Relaxed structures: I-43m Li3NbO4(110) on F-43m NbFeSb(110)

1 cell of Li3NbO4(110) on 2 of NbFeSb(110), with [1-11] along [1-1-2]; the film is strained by +0.0% and +0.0% in the plane and +0.2% along its normal. The learned potential PET-MAD placed the film on the substrate, for up to three pairs of terminations. DFT then relaxed up to 6 Å on each side of the interface, with the rest of the substrate held and the rest of the film rigid, and the same atoms of each slab alone.

The interface (22 Fe, 36 Li, 34 Nb, 48 O and 22 Sb atoms), relaxed in r2SCAN+rVV10:
162
Lattice="4.1792 5.9102 0 -4.1792 5.9102 0 0 0 56" pbc="T T F"
Sb -0.003 3.039 7.507
Sb -0.003 8.949 7.507
Nb -0.002 0.054 7.799
Nb -0.002 5.965 7.799
Fe -2.087 7.39 7.861
Fe 2.092 7.39 7.861
Nb -2.089 2.962 9.701
Nb 2.09 2.962 9.701
Fe 0 4.489 9.767
Sb -2.09 5.913 9.837
Sb 2.09 5.913 9.837
Fe 0 10.399 9.767
Sb -0.001 2.97 11.838
Sb -0.001 8.88 11.838
Nb 0.001 0.015 11.897
Nb 0.001 5.925 11.897
Fe -2.09 7.399 11.905
Fe 2.089 7.399 11.905
Nb -2.09 2.955 13.96
Nb 2.09 2.955 13.96
Fe 0 4.433 13.96
Sb -2.09 5.91 13.96
Sb 2.09 5.91 13.96
Fe 0 10.343 13.96
Nb 0 0 16.05
Sb 0 2.955 16.05
Nb 0 5.91 16.05
Fe -2.09 7.388 16.05
Fe 2.09 7.388 16.05
Sb 0 8.865 16.05
Nb -2.09 2.955 18.14
Nb 2.09 2.955 18.14
Fe 0 4.433 18.14
Sb -2.09 5.91 18.14
Sb 2.09 5.91 18.14
Fe 0 10.343 18.14
Nb 0 0 20.229
Sb 0 2.955 20.229
Nb 0 5.91 20.229
Fe -2.09 7.388 20.229
Fe 2.09 7.388 20.229
Sb 0 8.865 20.229
Nb -2.09 2.955 22.319
Nb 2.09 2.955 22.319
Fe 0 4.433 22.319
Sb -2.09 5.91 22.319
Sb 2.09 5.91 22.319
Fe 0 10.343 22.319
Nb -0.002 0.013 24.406
Sb -0.002 2.959 24.44
Nb 0.001 5.906 24.389
Fe -2.081 7.383 24.39
Fe 2.079 7.38 24.393
Sb 0.002 8.875 24.41
Sb -2.041 5.86 26.446
Sb 2.032 5.869 26.46
Nb -2.03 8.845 26.533
Fe -0.002 10.39 26.534
Fe 0.005 4.4 26.561
Nb 2.034 8.826 26.557
Nb -0.008 0.013 28.447
Fe -2.056 7.332 28.42
Fe 2.039 7.429 28.395
Sb 0.03 2.84 28.526
Nb -0.026 6.133 28.691
Sb -0.045 9.012 28.822
O -0.064 5.797 30.681
Li -1.989 6.247 30.978
Li 2.194 8.666 30.976
O -0.089 2.935 31.108
Nb -0.092 4.464 32.063
O -2.01 4.532 32.24
Li -0.002 7.387 32.345
Li 0.067 1.601 32.412
O 1.971 7.44 32.408
O -2.069 7.462 32.432
Li 0.181 10.423 32.436
O 1.976 4.508 32.479
O 0.063 5.857 33.743
O 4.077 5.984 33.701
O -0.086 8.98 33.732
O 0.09 3.136 33.793
Li -2.197 5.933 33.772
Nb 2.192 6.179 33.751
Nb -1.96 8.759 33.762
Li 1.939 8.991 33.785
O 1.983 4.528 35.138
O -1.996 4.516 35.218
O 2.068 7.374 35.206
O -2.094 7.575 35.222
Li 0.152 10.439 35.208
Li 0.025 1.486 35.392
Nb -0.126 4.516 35.444
Li 0.025 7.563 35.417
Li -2.131 6.133 36.645
Li 2.05 8.817 36.643
O 0.008 3.096 36.655
O 0.009 5.939 36.657
O 0.01 0.031 36.808
Li 2.05 2.906 36.821
Li 2.049 6.133 36.817
O 0.007 9.006 36.81
Nb -0.138 10.429 38.022
Li 0.025 1.654 38.072
Li 0.031 7.386 38.076
O 2.177 4.518 38.233
O -2.189 4.525 38.343
Li 0.151 4.524 38.26
O -2.115 7.4 38.27
O 2.072 7.552 38.269
Nb -1.961 2.853 39.694
O -0.098 3.067 39.693
Li 1.926 3.09 39.691
O -4.099 5.859 39.693
Li 1.927 5.944 39.692
O -0.101 5.981 39.693
Nb -1.965 6.188 39.693
O 0.094 9.079 39.694
O -2.19 4.525 41.041
Li 0.152 4.524 41.123
O -2.114 7.4 41.116
O 2.075 7.552 41.118
O 2.176 4.518 41.152
Li 0.026 1.653 41.31
Li 0.033 7.387 41.306
Nb -0.139 10.429 41.362
O 0.009 0.029 42.578
Li 2.05 2.907 42.565
Li 2.048 6.133 42.566
O 0.008 9.007 42.576
O 0.007 3.096 42.731
O 0.01 5.942 42.729
Li -2.13 6.133 42.739
Li 2.05 8.817 42.742
Nb -0.131 4.519 43.95
Li 0.033 1.482 43.966
Li 0.031 7.557 43.965
Li 0.149 10.429 44.148
O -2.002 4.518 44.169
O 1.994 4.518 44.241
O 2.078 7.382 44.156
O -2.098 7.564 44.156
Li -2.188 3.098 45.592
O 0.091 3.166 45.611
Li -2.188 5.937 45.594
O 0.091 5.867 45.61
O 4.091 5.987 45.64
Nb 2.206 6.185 45.598
Nb -1.973 8.76 45.6
O -0.088 8.958 45.639
Li 0.261 10.427 46.78
O 1.999 4.516 46.922
O -2.141 7.487 46.944
O 2.036 7.455 46.945
Li 0.02 1.71 46.975
Li 0.022 7.322 46.975
O -2.031 4.516 47.217
Nb -0.015 4.515 47.436
Li -1.92 2.82 48.24
Li -1.919 6.21 48.239
O -0.096 3.007 48.454
O -0.092 6.023 48.454

The strained slab of I-43m Li3NbO4(110) alone (36 Li, 12 Nb and 48 O atoms), relaxed in r2SCAN+rVV10:
96
Lattice="4.1792 5.9102 0 -4.1792 5.9102 0 0 0 30.72" pbc="T T F"
O -0.105 3.008 6.601
O -0.105 6.019 6.6
Li -1.937 2.817 6.785
Li -1.937 6.209 6.786
Nb -0.037 4.513 7.621
O -2.041 4.513 7.839
Li 0.002 1.692 8.069
O 1.981 4.514 8.129
Li 0.002 7.335 8.068
O -2.158 7.484 8.102
O 2.02 7.453 8.101
Li 0.231 10.424 8.251
O 0.072 3.159 9.441
O 0.072 5.868 9.441
O 4.07 5.98 9.408
Nb 2.184 6.178 9.445
Nb -1.994 8.759 9.444
O -0.109 8.958 9.408
Li -2.201 5.94 9.451
Li 1.977 8.997 9.451
O 1.979 4.514 10.809
O -2.014 4.514 10.88
O 2.065 7.374 10.892
O -2.113 7.565 10.892
Li 0.135 10.425 10.897
Li 0.015 1.476 11.073
Nb -0.145 4.514 11.102
Li 0.013 7.553 11.075
O -0.006 3.092 12.322
O -0.005 5.935 12.324
Li -2.146 6.129 12.312
Li 2.036 8.813 12.311
O -0.004 0.027 12.476
Li 2.036 2.902 12.488
Li 2.035 6.129 12.485
O -0.007 9.002 12.477
Li 0.011 1.649 13.74
Li 0.017 7.382 13.744
Nb -0.152 10.425 13.69
Li 0.137 4.52 13.927
O 2.163 4.514 13.9
O -2.129 7.396 13.937
O 2.058 7.547 13.937
O -2.203 4.521 14.01
Nb -1.975 2.849 15.361
O -0.112 3.062 15.36
Li 1.912 3.085 15.358
O -4.113 5.854 15.36
Li 1.913 5.94 15.36
O -0.115 5.976 15.36
Nb -1.979 6.184 15.36
O 0.08 9.075 15.361
O -2.204 4.521 16.709
Li 0.138 4.52 16.791
O 2.161 4.514 16.82
O -2.128 7.396 16.784
O 2.06 7.548 16.786
Li 0.012 1.649 16.978
Li 0.019 7.383 16.973
Nb -0.153 10.425 17.029
O -0.005 0.025 18.245
Li 2.036 2.903 18.232
Li 2.034 6.129 18.233
O -0.006 9.002 18.243
O -0.007 3.092 18.398
O -0.004 5.937 18.397
Li -2.144 6.129 18.406
Li 2.036 8.812 18.41
Li 0.019 1.478 19.634
Nb -0.146 4.515 19.617
Li 0.017 7.553 19.632
O -2.017 4.514 19.836
O 2.064 7.378 19.824
O -2.112 7.56 19.823
Li 0.135 10.425 19.815
O 1.98 4.514 19.909
O 0.077 3.162 21.279
Li -2.202 5.933 21.261
O 0.077 5.863 21.278
O 4.076 5.983 21.307
Nb 2.192 6.181 21.265
Nb -1.987 8.756 21.267
O -0.103 8.954 21.306
Li 1.977 9.004 21.259
Li 0.246 10.422 22.448
Li 0.005 1.706 22.642
O 1.985 4.512 22.589
Li 0.007 7.318 22.642
O -2.155 7.483 22.611
O 2.022 7.451 22.612
O -2.046 4.512 22.885
Nb -0.029 4.511 23.103
Li -1.935 2.815 23.907
Li -1.934 6.205 23.906
O -0.11 3.003 24.122
O -0.107 6.019 24.122

The interface (22 Fe, 36 Li, 34 Nb, 48 O and 22 Sb atoms), relaxed in r2SCAN+rVV10:
162
Lattice="4.1792 5.9102 0 -4.1792 5.9102 0 0 0 56" pbc="T T F"
Sb -0.003 3.039 7.537
Sb -0.003 8.949 7.537
Nb -0.002 0.054 7.829
Nb -0.002 5.965 7.829
Fe -2.087 7.39 7.89
Fe 2.092 7.39 7.89
Nb -2.089 2.962 9.731
Nb 2.09 2.962 9.731
Fe 0 4.489 9.797
Fe 0 10.399 9.797
Sb -2.09 5.913 9.867
Sb 2.09 5.913 9.867
Nb 0.001 0.015 11.926
Sb -0.001 2.97 11.868
Nb 0.001 5.925 11.926
Fe -2.09 7.399 11.935
Fe 2.089 7.399 11.935
Sb -0.001 8.88 11.868
Nb -2.09 2.955 13.99
Nb 2.09 2.955 13.99
Fe 0 4.433 13.99
Sb -2.09 5.91 13.99
Sb 2.09 5.91 13.99
Fe 0 10.343 13.99
Nb 0 0 16.079
Sb 0 2.955 16.079
Nb 0 5.91 16.079
Fe -2.09 7.388 16.079
Fe 2.09 7.388 16.079
Sb 0 8.865 16.079
Nb -2.09 2.955 18.169
Nb 2.09 2.955 18.169
Fe 0 4.433 18.169
Sb -2.09 5.91 18.169
Sb 2.09 5.91 18.169
Fe 0 10.343 18.169
Nb 0 0 20.259
Sb 0 2.955 20.259
Nb 0 5.91 20.259
Fe -2.09 7.388 20.259
Fe 2.09 7.388 20.259
Sb 0 8.865 20.259
Nb -2.09 2.955 22.348
Nb 2.09 2.955 22.348
Fe 0 4.433 22.348
Sb -2.09 5.91 22.348
Sb 2.09 5.91 22.348
Fe 0 10.343 22.348
Nb 0.002 0.017 24.433
Nb -0.003 5.911 24.418
Fe -2.08 7.386 24.425
Fe 2.082 7.389 24.419
Sb -0.001 8.88 24.439
Sb 0.001 2.966 24.467
Sb -2.037 5.886 26.498
Sb 2.045 5.874 26.472
Fe -0.004 4.415 26.589
Nb -2.04 8.833 26.577
Nb 2.034 8.862 26.556
Fe 0 10.401 26.561
Fe -2.041 7.449 28.442
Nb -0.003 0.025 28.474
Fe 2.067 7.348 28.454
Sb -0.015 2.854 28.556
Nb 0.038 6.13 28.689
Sb 0.027 9.022 28.833
O 0.002 5.758 30.663
Li 1.929 5.915 30.905
Li 2.122 8.688 30.946
O -0.163 2.978 31.106
Nb -0.284 4.488 32.097
Li -0.183 7.355 32.137
Li 0.194 1.532 32.203
O -2.134 4.474 32.291
O 1.833 7.385 32.276
O 1.937 4.611 32.408
O -2.101 7.558 32.424
Li 0.121 10.478 32.429
O -0.031 5.923 33.704
Li -2.268 6.041 33.73
O 4.009 6.094 33.653
Nb -2.016 8.854 33.712
O 0.041 3.242 33.792
Nb 2.128 6.264 33.752
O -0.152 9.095 33.755
Li 1.809 9.069 33.8
O 1.915 4.685 35.106
O 1.991 7.522 35.143
O -2.075 4.638 35.211
O -2.161 7.702 35.204
Li 0.081 10.557 35.19
Li -0.018 1.637 35.342
Nb -0.207 4.649 35.421
Li -0.069 7.71 35.39
O -0.062 3.23 36.63
O -0.061 6.073 36.632
Li -2.201 6.267 36.62
Li 1.98 8.951 36.619
O -0.06 0.165 36.784
Li 1.98 3.04 36.797
Li 1.979 6.267 36.793
O -0.063 9.14 36.786
Li -0.045 1.788 38.048
Nb -0.208 10.563 37.998
Li -0.038 7.52 38.052
Li 0.081 4.658 38.235
O 2.107 4.652 38.208
O -2.185 7.534 38.246
O 2.002 7.686 38.245
O -2.259 4.659 38.319
O 0.01 0.082 39.669
Nb -2.031 2.987 39.669
O -0.168 3.201 39.668
Li 1.856 3.224 39.666
O -0.171 6.114 39.668
Li 1.858 6.078 39.668
Nb -2.035 6.322 39.669
O 0.024 9.213 39.67
O -2.26 4.659 41.017
Li 0.082 4.658 41.099
O 2.106 4.652 41.128
O -2.184 7.534 41.092
O 2.004 7.686 41.094
Li -0.044 1.787 41.286
Li -0.037 7.521 41.281
Nb -0.209 10.563 41.337
Li 1.98 3.041 42.54
Li 1.978 6.267 42.541
O -0.061 0.163 42.553
O -0.062 9.141 42.551
O -0.063 3.23 42.707
O -0.06 6.075 42.705
Li -2.2 6.267 42.714
Li 1.98 8.951 42.718
Nb -0.211 4.654 43.924
Li -0.073 7.704 43.941
Li 0.002 1.628 43.964
O -2.078 4.642 44.124
O -2.162 7.703 44.117
Li 0.083 10.553 44.115
O 1.926 4.683 44.22
O 1.993 7.539 44.172
Nb 2.13 6.273 45.541
Li 1.848 9.098 45.514
O 0.048 3.26 45.579
O 0.001 5.944 45.597
Li -2.265 6.032 45.627
O 4.015 6.108 45.61
Nb -2.025 8.86 45.601
O -0.144 9.068 45.576
Li 0.171 10.525 46.726
O 1.974 4.623 46.948
O -2.153 7.581 46.894
Li 0.084 1.722 47.021
O -2.151 4.48 47.062
Li -0.219 7.292 47.065
O 1.941 7.4 47.05
Nb -0.259 4.523 47.357
Li 2.083 8.826 48.181
Li 1.834 5.962 48.308
O -0.262 3.029 48.399
O 0.032 5.95 48.459

The strained slab of I-43m Li3NbO4(110) alone (36 Li, 12 Nb and 48 O atoms), relaxed in r2SCAN+rVV10:
96
Lattice="4.1792 5.9102 0 -4.1792 5.9102 0 0 0 30.72" pbc="T T F"
O -0.253 3.078 6.635
O 0.023 5.992 6.571
Li 1.831 6.004 6.696
Li -2.09 2.961 6.833
Nb -0.267 4.571 7.676
Li 0.072 1.741 7.989
O -2.155 4.518 7.966
Li -0.213 7.354 7.953
O 1.937 7.438 7.973
O 1.965 4.661 8.076
O -2.167 7.615 8.131
Li 0.149 10.559 8.278
O -0.008 5.984 9.429
Li -2.271 6.081 9.403
O 4.006 6.137 9.419
Nb -2.037 8.896 9.418
O -0.154 9.107 9.445
O 0.041 3.295 9.455
Nb 2.12 6.302 9.481
Li 1.844 9.127 9.501
O 1.923 4.718 10.805
O -2.081 4.674 10.901
O 1.988 7.57 10.851
O -2.164 7.741 10.906
Li 0.076 10.586 10.907
Li -0.012 1.659 11.049
Nb -0.217 4.686 11.105
Li -0.079 7.738 11.077
O -0.067 3.265 12.324
O -0.066 6.108 12.325
Li -2.206 6.302 12.313
Li 1.975 8.986 12.312
O -0.065 0.2 12.477
Li 1.976 3.075 12.49
Li 1.974 6.302 12.486
O -0.068 9.175 12.479
Li -0.049 1.822 13.741
Li -0.043 7.554 13.745
Nb -0.212 10.598 13.691
Li 0.077 4.693 13.929
O 2.103 4.687 13.901
O -2.19 7.569 13.939
O 1.998 7.72 13.938
O -2.264 4.694 14.012
O 0.005 0.117 15.362
Nb -2.035 3.022 15.362
O -0.173 3.235 15.362
Li 1.852 3.258 15.36
O -0.175 6.149 15.362
Li 1.853 6.113 15.361
Nb -2.039 6.357 15.362
O 0.019 9.248 15.363
O -2.264 4.694 16.71
Li 0.078 4.693 16.792
O 2.101 4.687 16.821
O -2.188 7.569 16.785
O 2 7.721 16.787
Li -0.048 1.821 16.979
Li -0.041 7.556 16.975
Nb -0.214 10.597 17.031
O -0.066 0.198 18.247
Li 1.975 3.076 18.233
Li 1.973 6.302 18.234
O -0.067 9.175 18.245
O -0.068 3.265 18.4
O -0.065 6.11 18.398
Li -2.205 6.302 18.407
Li 1.976 8.985 18.411
Nb -0.216 4.689 19.618
Li -0.077 7.739 19.635
Li -0.003 1.663 19.657
O -2.083 4.677 19.817
O -2.167 7.738 19.81
Li 0.079 10.588 19.808
O 1.921 4.718 19.913
O 1.989 7.574 19.865
Nb 2.125 6.308 21.234
Li 1.843 9.133 21.207
O 0.044 3.295 21.272
O -0.004 5.979 21.29
Li -2.269 6.067 21.321
O 4.011 6.143 21.303
Nb -2.029 8.895 21.294
O -0.149 9.102 21.269
Li 0.167 10.56 22.419
O 1.969 4.658 22.641
O -2.158 7.616 22.587
Li 0.079 1.756 22.714
O 1.937 7.435 22.744
O -2.156 4.514 22.755
Li -0.223 7.327 22.758
Nb -0.264 4.558 23.05
Li 2.079 8.861 23.874
Li 1.83 5.997 24.001
O -0.267 3.063 24.093
O 0.028 5.985 24.152
